Relaxed crystal structures

Sr5Si2P6 (Pbam), relaxed in r2SCAN:
{"group": "Pbam", "cell": {"a": 12.005, "b": 13.687, "c": 3.957}, "sites": [["Sr", "2a", 0, 0, 0], ["Sr", "4g", 0.1196, 0.236, 0], ["Sr", "4g", 0.1235, 0.5713, 0], ["Si", "4h", 0.2229, 0.9028, 0.5], ["P", "4g", 0.1476, 0.8209, 0], ["P", "4h", 0.0905, 0.3954, 0.5], ["P", "4h", 0.178, 0.0645, 0.5]]}

Sr11Cd6Sb12 (C2/m), relaxed in r2SCAN:
{"group": "C2/m", "cell": {"a": 33.127, "b": 4.803, "c": 12.71, "beta": 109.73}, "sites": [["Sr", "2a", 0, 0, 0], ["Sr", "4i", 0.0186, 0, 0.681], ["Sr", "4i", 0.1138, 0, 0.5062], ["Sr", "4i", 0.1263, 0, 0.0165], ["Sr", "4i", 0.2003, 0, 0.3434], ["Sr", "4i", 0.279, 0, 0.1332], ["Cd", "4i", 0.2185, 0, 0.6684], ["Cd", "4i", 0.4002, 0, 0.2558], ["Cd", "4i", 0.4527, 0, 0.7569], ["Sb", "4i", 0.0894, 0, 0.2331], ["Sb", "4i", 0.149, 0, 0.7826], ["Sb", "4i", 0.2947, 0, 0.864], ["Sb", "4i", 0.3086, 0, 0.4678], ["Sb", "4i", 0.4537, 0, 0.1168], ["Sb", "4i", 0.4571, 0, 0.499]]}
